Relaxed structures: BeY on amorphous Al2O3

The learned potential PET-MAD made the oxide and the electrode by melting and quenching. DFT then relaxed the atoms toward forces of 0.1 eV/Å.

A periodic stack of oxide and electrode (Al58Be30O87Y29), relaxed in r2SCAN:
204
Lattice="10.5 0 0 0 10.5 0 0 0 27.083" pbc="T T T"
O 6.092 6.524 0.231
O 0.467 6.616 0.237
O 8.738 5.633 0.343
O 4.117 10.123 0.282
Al 1.246 2.882 0.42
O 8.454 8.221 0.396
Al 8.075 10.038 0.472
O 3.026 2.409 0.585
Al 4.404 1.255 0.68
O 10.292 3.79 1.01
Al 4.838 5.542 1.011
O 1.504 9.357 1.027
Al 6.992 7.67 1.198
O 0.577 1.347 1.383
O 3.229 6.169 1.352
O 6.585 9.315 1.516
Al 10.137 5.49 1.554
Al 8.948 2.281 1.786
O 8.241 0.587 1.92
O 5.483 1.385 2.09
O 7.561 3.343 2.362
O 5.489 4.792 2.438
Al 1.787 9.318 2.739
Al 6.593 0.058 2.768
O 0.889 5.924 2.772
O 6.952 6.877 2.76
Al 7.385 5.061 2.936
Al 2.567 6.249 2.964
O 9.103 5.478 3.11
Al 0.68 1.104 3.173
Al 6.142 2.615 3.224
O 2.442 0.352 3.337
O 9.894 2.346 3.369
O 0.174 9.819 3.421
O 2.524 7.935 3.613
O 3.184 5.179 4.104
O 5.792 9.402 4.104
O 6.945 1.254 4.191
Al 4.903 4.932 4.174
Al 6.442 7.709 4.231
O 4.83 3.107 4.342
Al 10.382 5.891 4.257
O 6.818 4.614 4.574
O 5.191 6.637 4.905
O 1.08 1.656 4.985
Al 10.307 2.889 5.015
Al 2.419 0.541 5.128
O 0.283 7.442 5.09
Al 10.437 9.242 5.056
O 0.451 4.542 5.294
O 7.761 7.895 5.293
Al 2.07 7.775 5.393
Al 7.949 1.022 5.63
O 4.069 0.851 5.747
O 1.674 9.494 5.724
Al 5.269 10.005 5.723
O 8.699 2.644 5.841
O 9.152 10.154 5.821
Al 4.526 2.617 6.001
Al 7.402 3.941 6.085
O 2.816 6.558 6.442
Al 4.612 6.951 6.565
Al 7.961 8.989 6.584
O 6.795 10.441 6.62
O 3.206 3.51 6.723
Al 1.91 4.788 6.662
O 4.493 8.732 6.683
O 6.03 3.082 6.819
O 8.221 5.109 7.064
O 5.689 6.131 7.663
O 8.007 8.027 8.005
Al 7.434 6.323 8.137
Y 9.681 4.148 8.546
Y 3.23 9.557 8.686
Y 2.517 2.724 8.925
Y 5.577 4.145 8.961
Y 6.618 0.624 9.371
Y 1.969 6.108 9.661
Y 9.326 7.979 9.848
Y 10.294 0.897 9.994
Be 7.7 3.085 10.285
Be 8.041 5.445 10.365
Be 1.288 8.999 10.541
Be 4.248 1.429 10.758
Be 2.433 0.351 10.963
Be 0.743 3.601 11.031
Be 10.222 5.5 11.054
Y 5.997 7.477 11.208
Be 3.141 8.128 11.185
Be 4.369 9.813 11.441
Be 5.967 2.486 11.463
Be 2.215 2.277 11.736
Be 9.12 3.716 11.694
Be 7.958 1.711 11.832
Be 8.162 9.837 11.787
Be 6.895 4.458 11.87
Be 6.202 0.383 12.118
Y 3.988 4.467 12.059
Be 1.17 7.356 12.104
Be 10.377 9.187 12.213
Be 2.081 9.505 12.499
Y 8.773 6.47 13.222
Y 10.426 1.397 13.26
Be 7.737 0.536 13.563
Y 3.984 0.992 13.662
Y 1.096 4.617 13.74
Be 6.053 5.705 13.7
Be 9.033 9.365 13.864
Y 3.644 7.415 14.08
Y 7.151 3.017 14.32
Y 6.348 8.951 14.506
Y 0.985 8.743 14.995
Y 4.249 4.309 15.706
Be 8.812 8.089 15.667
Be 9.746 3.775 15.821
Be 10.214 6.069 15.86
Be 1.89 6.201 15.99
Be 5.607 0.816 16.148
Y 8.922 0.525 16.326
Y 1.758 1.715 16.288
Y 7.478 5.842 16.388
Be 3.98 9.831 16.366
Be 2.118 9.721 17.665
Be 9.591 2.891 17.82
Y 1.162 4.534 17.935
Y 10.374 8.034 17.898
Y 6.655 9.147 17.989
Y 6.755 2.586 18.231
Y 3.574 7.218 18.199
Y 4.158 0.374 19.176
Y 0.257 1.004 19.308
O 4.562 5.327 19.379
O 1.871 5.866 19.629
O 5.169 2.274 19.742
O 9.726 7.354 19.837
O 7.439 4.045 19.892
O 6.893 6.814 20.058
Al 6.171 5.244 20.15
Al 8.042 0.457 20.445
Al 9.143 3.696 20.556
Al 3.244 5.023 20.562
O 7.321 9.239 20.569
Al 0.514 6.466 20.654
Al 8.251 7.692 20.727
Al 5.587 8.485 20.803
O 10.265 5.027 21.324
O 4.578 9.923 21.258
Al 5.641 2.705 21.356
O 2.774 3.615 21.442
O 7.063 1.585 21.672
O 3.544 6.311 21.723
O 5.622 4.537 21.774
O 0.987 7.529 21.955
O 8.875 3.48 22.437
O 8.64 7.385 22.422
O 5.873 7.605 22.414
O 4.524 1.976 22.558
Al 4.08 0.206 22.673
Al 5.08 5.991 22.82
Al 2.628 2.651 22.897
O 2.379 0.663 23.022
Al 2.326 6.779 22.955
Al 8.024 2.102 23.076
Al 10.332 4.471 23.116
O 0.949 3.047 23.371
Al 10.188 7.451 23.367
O 0.768 5.97 23.742
Al 7.316 7.54 23.686
O 2.825 8.463 23.694
O 0.03 9.207 23.841
Al 1.696 9.807 23.978
O 9.27 1.224 24.073
O 3.762 6.124 24.089
O 6.451 5.982 24.19
O 7.595 9.337 24.164
O 4.879 0.181 24.262
O 6.753 2.222 24.322
Al 4.987 1.975 24.397
O 3.484 2.943 24.534
Al 10.47 2.421 24.689
Al 9.164 10.029 24.657
O 9.04 7.223 24.86
Al 3.946 7.667 24.856
O 9.686 3.974 24.979
Al 6.148 9.812 25.124
O 5.493 8.239 25.274
O 1.803 10.063 25.718
Al 6.163 5.436 25.827
O 0.795 1.88 26.091
O 7.119 4.047 26.147
Al 6.98 2.204 26.16
Al 3.522 3.449 26.23
O 6.981 0.312 26.32
O 5.13 2.152 26.317
O 2.915 7.555 26.285
O 9.569 10.178 26.408
O 4.598 4.812 26.506
Al 8.863 4.052 26.562
O 2.002 4.388 26.624
Al 9.4 7.062 26.552
Al 2.777 9.206 26.915
Al 0.646 0.257 26.979
Al 2.114 6.113 26.969
O 8.531 2.345 27.071

A periodic stack of oxide and electrode (Al58Be30O87Y29), relaxed in r2SCAN:
204
Lattice="10.5 0 0 0 10.5 0 0 0 26.6382" pbc="T T T"
O 2.237 9.397 0.091
O 7.19 2.127 0.263
O 6.86 7.241 0.384
O 2.492 1.359 0.591
Al 2.127 7.565 0.557
O 4.056 7.501 0.704
Al 0.456 9.69 0.658
Al 8.305 0.823 0.772
O 5.146 3.333 1.047
Al 6.962 3.869 1.131
O 0.247 2.832 1.333
Al 1.328 4.373 1.339
O 0.498 8.072 1.39
O 1.937 6.158 1.702
O 10.236 5.07 1.946
Al 2.629 0.391 2.119
O 6.703 5.379 2.216
Al 7.204 7.042 2.173
O 0.9 0.056 2.313
O 8.66 0.172 2.322
Al 0.093 6.727 2.44
Al 4.373 7.989 2.372
Al 4.11 3.21 2.487
O 7.866 3.311 2.509
Al 9.617 3.515 2.596
O 2.593 4.055 2.603
O 6.09 8.303 2.818
O 3.477 9.421 2.876
O 8.816 7.12 2.965
O 3.636 1.572 3.078
Al 10.02 0.553 3.355
Al 2.478 5.641 3.503
O 5.115 3.993 3.743
O 3.618 7.011 3.653
O 9.848 2.247 3.812
Al 6.966 4.34 3.845
O 0.93 6.429 4.033
Al 6.238 9.231 4.397
O 9.088 4.666 4.451
Al 8.682 6.391 4.623
O 5.854 0.453 4.66
Al 4.158 0.998 4.678
O 6.946 6.031 4.829
Al 3.363 8.554 4.769
O 10.259 10.413 5.048
O 2.703 4.662 5.146
O 7.25 3.079 5.18
Al 9.145 3.023 5.3
Al 4.35 4.06 5.338
O 7.633 9.021 5.339
O 5.086 8.238 5.392
O 3.219 10.259 5.412
O 9.679 7.469 5.664
O 4.531 2.359 5.754
Al 0.866 6.909 5.752
Al 9.261 9.21 5.858
Al 6.34 1.769 6.005
O 0.454 2.968 5.985
O 2.144 8.059 5.966
Al 5.848 6.62 6.187
Al 0.184 1.229 6.516
Al 1.6 4.16 6.506
O 8.921 1.736 6.563
O 5.029 5.062 6.584
O 0.838 5.676 6.965
Y 2.594 9.748 7.511
Y 6.789 9.125 7.596
O 8.993 9.586 7.556
O 2.398 3.789 8.05
Al 5.35 1.002 8.595
Y 8.351 1.54 8.692
Y 4.626 3.898 8.677
Y 7.832 5.779 8.664
Y 1.34 5.697 9.238
Y 1.527 2.188 9.541
Y 4.607 7.355 9.516
Y 9.784 8.902 9.495
Be 9.598 3.559 10.271
Be 7.304 3.683 10.351
Be 7.302 8.016 10.368
Be 1.834 8.6 10.567
Be 6.105 5.38 10.762
Be 7.096 10.237 10.753
Be 6.155 1.913 10.861
Y 3.997 10.463 10.96
Be 9.365 0.421 11.342
Be 0.897 4.133 11.518
Be 1.112 0.245 11.694
Be 8.197 2.276 11.75
Y 8.945 5.915 11.769
Be 3.229 7.605 11.765
Be 1.136 6.99 11.919
Be 10.34 2.345 12.064
Y 3.48 4.974 12.083
Be 0.132 8.95 12.125
Be 8.381 8.941 12.199
Y 5.852 7.538 12.767
Y 6.2 3.71 13.313
Y 6.376 0.387 13.571
Be 9.843 7.78 13.645
Y 2.41 2.026 13.679
Be 8.939 3.239 13.785
Y 2.335 8.803 14.041
Y 9.831 0.463 14.17
Y 0.718 5.107 14.326
Be 8.051 8.74 14.359
Y 7.99 5.942 15.198
Be 6.181 8.371 15.463
Be 7.518 2.449 15.573
Y 4.302 6.115 15.656
Be 2.727 3.955 15.925
Be 4.472 9.467 15.999
Be 9.309 3.406 16.088
Be 2.439 0.106 16.19
Y 10.187 8.257 16.38
Y 4.85 1.938 16.564
Be 2.124 2.155 16.573
Be 0.786 3.777 16.927
Be 6.785 4.192 16.935
Be 1.434 5.904 16.942
Y 7.502 10.409 16.933
Y 10.366 1.085 17.611
Be 8.009 2.644 17.721
Y 6.138 7.466 18.138
Y 2.692 8.262 18.143
Al 2.715 0.887 18.525
Y 9.439 5.003 18.549
Y 2.882 4.354 18.794
O 4.515 1.018 18.974
O 6.885 9.577 19.039
O 1.857 9.985 19.292
O 8.14 7.223 19.442
O 4.554 8.723 19.641
Al 8.603 9.114 19.618
Al 5.451 10.248 19.829
Al 8.816 2.129 19.947
O 2.441 2.012 19.969
O 4.678 3.594 20.11
O 10.436 1.243 20.203
O 9.755 3.661 20.55
O 5.601 6.427 20.521
Al 0.629 10.116 20.514
Al 4.142 1.966 20.604
Al 0.936 2.805 20.765
Al 7.397 6.461 20.777
O 10.09 8.689 20.768
O 2.046 4.262 21.033
Al 5.591 4.695 21.012
O 7.36 4.72 21.033
Al 4.364 7.661 21.021
O 2.663 7.559 21.229
O 5.212 0.678 21.378
O 8.056 9.739 21.512
O 8.097 2.075 21.691
Al 8.48 3.808 22.101
O 1.298 10.048 22.207
O 7.862 7.138 22.257
Al 9.117 8.446 22.348
O 3.788 2.42 22.361
Al 3.165 4.073 22.373
O 0.853 2.31 22.544
Al 1.645 8.243 22.469
O 5.223 8.224 22.528
Al 7.934 0.583 22.633
O 4.822 4.833 22.626
O 9.742 4.486 23.142
O 0.083 7.706 23.172
Al 4.913 1.381 23.255
Al 0.751 0.765 23.389
Al 6.728 7.783 23.489
O 9.479 0.422 23.679
Al 0.634 3.618 23.692
O 7.416 4 23.696
O 6.513 0.595 23.792
O 2.186 4.479 23.805
Al 4.126 8.919 23.756
O 2.631 8.185 23.887
O 8.113 8.786 24.016
O 3.899 0.127 24.084
Al 5.724 4.551 24.216
O 6.532 6.38 24.611
O 5.162 2.84 24.704
Al 8.864 4.273 24.802
O 1.551 1.109 24.933
Al 0.185 7.274 24.907
O 5.402 8.587 25.024
Al 9.075 9.91 25.142
O 10.254 3.155 25.184
O 9.375 6.1 25.233
Al 2.66 5.142 25.393
O 4.412 5.524 25.398
Al 6.134 10.209 25.356
O 1.647 6.603 25.717
O 10.289 8.792 25.705
Al 2.988 0.349 25.81
Al 7.799 6.306 25.899
Al 5.232 7.035 26.054
O 7.648 10.134 26.212
O 4.888 0.556 26.319
Al 5.48 2.219 26.349
O 7.671 4.593 26.276
Al 0.845 2.162 26.414
O 1.992 3.905 26.415
O 9.965 0.614 26.574

A periodic stack of oxide and electrode (Al58Be30O87Y29), relaxed in r2SCAN:
204
Lattice="10.5 0 0 0 10.5 0 0 0 27.9085" pbc="T T T"
O 8.627 8.242 0.136
O 6.538 10.47 0.358
O 1.039 0.913 0.585
O 5.997 7.344 0.609
O 8.692 1.95 0.674
Al 6.824 5.811 0.776
Al 6.994 8.784 0.77
Al 9.764 7.103 0.896
Al 3.855 6.11 1.23
Al 2.706 1.118 1.279
O 5.301 4.915 1.356
Al 10.224 1.706 1.538
Al 2.246 8.681 1.576
Al 7.528 0.859 1.776
O 8.324 6.297 1.783
O 0.768 7.654 1.818
O 3.389 2.563 2.005
O 6.332 2.091 2.18
O 2.547 5.238 2.215
Al 5.094 3.262 2.279
O 3.532 7.63 2.315
O 7.361 9.465 2.381
O 0.614 2.918 2.489
O 2.479 10.238 2.466
O 9.243 0.814 2.73
Al 1.409 6.372 3.002
Al 2.527 3.614 3.127
O 10.421 5.527 3.266
Al 8.74 5.957 3.429
O 4.387 3.963 3.759
Al 10.335 3.742 3.907
Al 7.307 8.894 4.024
O 8.467 4.385 4.181
Al 3.842 7.763 4.164
Al 2.255 0.03 4.262
O 1.979 7.229 4.429
O 8.444 7.419 4.371
O 5.746 8.092 4.381
Al 9.522 0.689 4.471
O 1.555 4.104 4.534
O 2.866 1.584 4.665
O 0.568 10.294 4.853
O 7.882 10.393 4.86
O 9.946 2.364 5.005
O 3.385 9.333 4.999
Al 4.709 4.685 5.302
O 4.211 6.399 5.331
O 5.74 1.668 5.597
Al 4.082 1.805 5.907
Al 7.864 4.35 5.864
O 6.316 5.239 5.86
Al 5.816 7.116 5.922
Al 8.916 7.176 6.139
Al 7.209 1.008 6.212
Al 1.997 4.082 6.21
Al 1.528 7.225 6.176
O 3.709 3.598 6.332
O 10.418 8.062 6.319
O 7.95 2.757 6.642
O 9.046 5.471 6.635
O 7.366 7.762 6.649
O 9.317 0.585 6.726
Al 0.21 9.908 6.681
Al 3.652 9.345 6.791
Al 9.77 2.339 6.883
O 1.504 5.624 6.869
O 0.96 3.051 7.175
O 5.051 8.286 7.186
O 3.711 0.584 7.253
O 2.394 8.246 7.327
O 6.84 0.013 7.673
Al 6.699 8.699 8.018
Y 0.017 4.967 8.469
Y 1.971 1.624 8.704
Y 8.706 0.327 9.137
Y 1.328 8.922 9.312
Y 5.158 0.373 9.376
Y 4.4 7.14 9.643
Y 7.272 3.657 9.803
Be 6.941 8.297 10.23
Be 10.217 2.481 10.282
Be 4.346 2.805 10.4
Be 3.317 9.579 10.998
Y 9.815 7.4 11.101
Be 10.317 0.32 11.38
Be 6.397 1.639 11.424
Be 2.444 7.757 11.489
Be 8.585 1.799 11.578
Be 5.012 4.512 11.563
Y 2.247 4.842 11.568
Be 5.154 8.678 11.87
Y 2.245 1.537 12.061
Y 6.901 6.379 12.273
Be 4.884 0.273 12.401
Y 7.784 9.778 12.422
Be 4.841 2.5 12.546
Be 6.784 3.638 12.478
Be 1.229 9.275 12.476
Be 3.974 6.883 12.684
Y 9.693 4.044 12.787
Be 3.337 9.094 13.184
Be 1.814 7.152 13.344
Y 7.221 1.832 14.375
Be 1.528 3.224 14.433
Y 4.427 4.557 14.462
Be 7.419 4.593 14.513
Y 9.467 7.246 14.538
Y 0.13 0.617 14.563
Be 3.439 7.429 14.777
Y 5.923 8.366 14.834
Be 1.765 8.787 14.799
Y 3.808 0.983 15.061
Be 10.052 3.506 15.613
Be 8.139 9.874 15.65
Y 1.552 5.822 15.944
Be 6.496 5.705 16.107
Be 8.365 4.534 16.41
Be 6.233 0.166 16.529
Be 6.288 3.463 16.512
Be 4.579 6.553 16.747
Be 8.148 6.72 16.963
Y 1.799 2.796 17.249
Be 4.391 4.325 17.255
Y 10.069 8.825 17.366
Y 3.228 9.081 17.366
Y 8.611 1.744 17.493
Y 6.544 8.536 18.202
Y 5.168 1.807 18.506
Y 9.909 5.605 18.688
Y 6.577 5.002 18.956
Y 3.006 6.067 19.124
O 9.158 1.413 19.585
Al 8.615 10.205 20.072
O 6.488 3.076 20.437
Al 8.152 2.349 20.703
O 9.82 6.332 20.821
O 10.189 9.46 20.842
O 6.917 5.913 21.059
Al 3.544 8.496 21.077
O 4.844 1.116 21.179
O 3.373 5.971 21.171
O 5.46 8.752 21.245
O 2.685 10.133 21.172
O 7.568 0.657 21.318
Al 8.557 5.126 21.374
O 1.24 1.671 21.526
Al 0.979 10.385 21.546
Al 3.088 1.351 21.73
Al 5.286 2.787 21.664
O 3.547 3.2 21.721
Al 9.749 7.894 21.682
O 9.204 3.299 21.826
Al 6.642 7.491 21.789
Al 6.045 10.381 21.793
O 8.116 8.341 22.002
Al 2.947 4.78 22.315
Al 0.349 2.94 22.406
O 1.148 4.577 22.628
O 3.199 8.033 22.97
O 0.346 7.445 23.111
O 8.758 5.602 23.167
O 0.933 10.005 23.27
O 5.655 2.713 23.379
O 3.194 1.142 23.528
Al 0.032 5.748 23.524
O 6.126 7.155 23.48
O 5.693 10.361 23.508
O 3.977 5.24 23.784
Al 4.36 7.028 23.907
O 0.563 2.304 24.044
Al 1.661 8.426 23.963
Al 1.671 0.722 24.349
Al 4.809 1.319 24.309
Al 7.469 6.207 24.327
Al 5.174 4.038 24.527
O 6.516 4.959 25.006
Al 5.792 9.373 25.025
O 0.245 5.082 25.168
O 2.202 9.612 25.346
O 4.196 2.818 25.376
O 1.964 7.105 25.356
O 4.548 8.058 25.4
Al 0.501 3.216 25.581
O 8.639 6.759 25.599
O 7.322 9.077 25.667
O 5.063 0.306 25.787
O 1.586 1.457 26.046
Al 8.813 8.523 26.261
O 9.435 3.416 26.374
Al 3.028 8.149 26.389
O 10.242 9.505 26.354
Al 9.268 5.282 26.465
Al 2.988 2.506 26.572
O 1.914 3.936 26.6
Al 1.593 5.773 26.563
O 6.469 2.455 26.948
Al 1.189 10.285 26.888
Al 5.553 1.061 27.29
Al 7.997 3.043 27.374
O 0.015 6.066 27.549
O 7.853 4.851 27.608
O 3.019 6.526 27.577
O 3.772 1.408 27.762
O 2.399 9.167 27.8

A periodic stack of oxide and electrode (Al58Be30O87Y29), relaxed in r2SCAN:
204
Lattice="10.5 0 0 0 10.5 0 0 0 26.4046" pbc="T T T"
O 4.838 3.05 0.157
Al 7.176 6.734 0.24
O 7.684 0.309 0.327
O 5.385 6.449 0.267
Al 4.497 4.902 0.477
O 3.565 8.648 0.568
O 2.746 4.846 0.878
O 6.808 8.464 1
O 3.868 0.724 1.147
Al 6.298 2.981 1.146
Al 1.173 7.264 1.082
Al 2.374 10.027 1.22
O 10.493 5.869 1.311
Al 0.204 1.885 1.383
Al 5.035 7.991 1.371
O 0.974 8.914 1.686
O 5.761 4.443 1.934
Al 7.977 0.677 1.996
O 1.005 3.268 1.984
O 7.672 6.433 2.045
O 1.47 0.856 2.144
O 6.418 1.569 2.241
Al 1.633 4.899 2.41
O 2.227 6.679 2.405
O 9.326 1.751 2.521
O 8.793 9.736 2.482
Al 4.876 0.712 2.597
Al 7.894 8.19 2.574
O 5.141 9.515 2.679
O 5.195 7.014 2.904
Al 9.338 5.842 2.956
Al 2.206 2.297 3.126
Al 6.312 5.55 3.229
O 9.445 7.568 3.248
Al 10.399 9.06 3.2
O 2.923 3.945 3.343
O 3.674 1.355 3.735
O 0.331 5.262 3.864
O 7.975 5.047 4.007
Al 2.483 7.319 4.004
Al 5.317 8.398 4.056
Al 10.043 1.485 4.154
O 7.097 8.466 4.153
O 1.076 8.266 4.326
O 1.074 2.245 4.556
O 3.622 8.54 4.563
O 10.257 10.28 4.663
Al 3.706 4.558 4.771
O 5.338 5.189 4.796
O 5.97 1.574 5.069
O 2.613 5.949 5.119
O 8.803 1.698 5.329
Al 4.314 1.556 5.408
Al 0.744 5.59 5.628
Al 7.91 5.069 5.806
O 3.492 3.092 5.861
Al 7.422 8.023 5.854
Al 0.468 8.701 5.902
Al 7.25 1.999 6.089
Al 1.682 2.642 6.204
Al 9.1 0.137 6.261
O 9.104 8.802 6.298
Al 3.581 9.019 6.286
O 9.568 5.063 6.49
O 4.022 0.255 6.564
O 7.195 3.647 6.686
O 1.388 4.317 6.708
O 0.595 7.083 6.67
O 1.868 9.313 6.804
Y 5.338 6.451 6.976
O 7.577 0.568 7.208
O 10.247 0.466 7.546
Be 0.203 1.88 8.017
Al 10.348 4.208 8.002
Y 9.145 7.009 7.961
Y 5.804 9.843 7.991
Y 2.291 0.398 8.376
Y 2.924 4.017 8.518
Y 2.05 7.633 8.562
Y 6.886 3.782 8.899
Y 8.988 0.194 9.406
Be 4.934 5.632 9.622
Be 6.682 6.982 9.561
Be 0.964 5.477 9.802
Be 4.68 7.696 9.85
Be 4.972 1.3 10.031
Be 10.31 8.272 10.212
Be 4.073 9.677 10.311
Be 3.083 6.082 10.57
Be 8.138 8.228 10.587
Y 0.163 2.863 10.677
Be 6.202 9.119 10.663
Y 8.998 5.672 11.197
Be 1.193 7.054 11.395
Be 3.288 8.042 11.495
Y 4.054 3.567 11.622
Be 1.57 4.973 11.731
Y 1.29 10.15 11.801
Y 7.291 2.739 11.989
Be 9.82 8.085 12.235
Y 5.915 6.852 12.594
Y 4.823 0.505 12.795
Be 3.003 6.151 12.835
Y 8.192 10.085 12.873
Be 2.213 3.95 13.606
Be 2.339 1.745 13.671
Be 5.688 4.251 14.016
Y 0.382 6.092 13.991
Y 10.227 2.485 14.098
Be 7.943 4.756 14.126
Be 0.013 8.972 14.073
Y 3.342 8.71 14.339
Be 4.091 2.761 14.493
Be 1.192 0.086 14.728
Be 6.123 9.518 14.987
Y 7.147 2.097 15.066
Y 8.262 7.643 15.47
Be 9.491 10.393 15.458
Be 2.97 1.002 15.58
Be 2.171 3.093 15.593
Y 3.634 5.568 15.596
Be 5.016 0.6 15.717
Be 6.466 5.436 15.691
Be 5.582 7.716 16.097
Y 0.909 8.251 16.554
Y 9.212 4.632 16.841
Y 4.634 2.819 17.224
Y 0.766 1.079 17.367
Y 7.32 10.385 17.634
Y 3.822 9.586 17.721
Y 6.522 6.504 18.474
O 8.238 5.039 18.716
Al 9.544 7.825 18.851
O 2.64 0.214 19.35
O 10.345 0.451 19.372
O 7.49 1.13 19.698
Al 1.089 9.695 19.66
O 8.067 7.933 19.823
O 0.525 7.996 19.956
O 4.651 2.486 20.173
Al 8.639 4.277 20.201
Al 9.153 1.278 20.275
O 9.833 2.948 20.301
O 5.519 7.295 20.351
Al 3.216 1.397 20.462
O 0.421 5.457 20.537
Al 6.334 2.102 20.631
O 2.293 2.891 20.703
O 7.152 3.596 20.905
Al 0.823 3.797 20.908
Al 1.525 6.82 20.982
O 2.928 5.535 21.138
Al 3.791 3.925 21.219
Al 6.97 7.907 21.173
O 2.991 7.995 21.226
Al 4.298 6.689 21.52
O 8.683 5.239 21.64
O 1.191 10.052 21.564
O 5.198 4.998 21.719
O 8.997 0.532 21.922
O 3.635 0.495 21.967
Al 6.983 5.013 22.179
Al 2.761 9.443 22.168
O 6.185 1.399 22.294
O 6.643 9.156 22.385
Al 10.118 5.639 22.545
O 7.084 6.782 22.514
O 0.585 4.094 22.619
Al 0.043 0.19 22.736
Al 7.403 0.183 22.733
O 0.713 7.062 22.724
O 4.045 3.201 22.903
Al 4.571 1.525 23.101
O 4.687 6.776 23.341
O 0.637 1.631 23.62
Al 4.746 4.88 23.635
Al 6.199 7.771 23.772
O 2.707 8.834 23.841
O 6.527 4.506 23.894
Al 10.463 3.295 24.012
O 9.386 5.322 24.138
Al 1.037 8.125 24.166
O 0.183 9.695 24.172
O 8.81 2.769 24.271
O 7.745 0.171 24.421
O 4.301 0.799 24.678
Al 7.936 4.213 24.945
O 5.431 9.027 24.947
O 3.74 4.789 25.066
O 7.498 7.758 25.111
Al 1.004 0.829 25.161
Al 3.722 9.453 25.23
Al 8.368 1.485 25.524
O 0.589 4.221 25.451
O 2.226 2.295 25.726
O 0.755 7.165 25.679
Al 7.064 9.435 25.726
Al 2.283 4.065 25.786
Al 10.06 5.681 25.841
O 2.151 10.259 25.882
Al 3.825 1.707 26.105
O 10.137 1.355 26.208
O 8.285 5.409 26.233
O 7.534 2.916 26.313
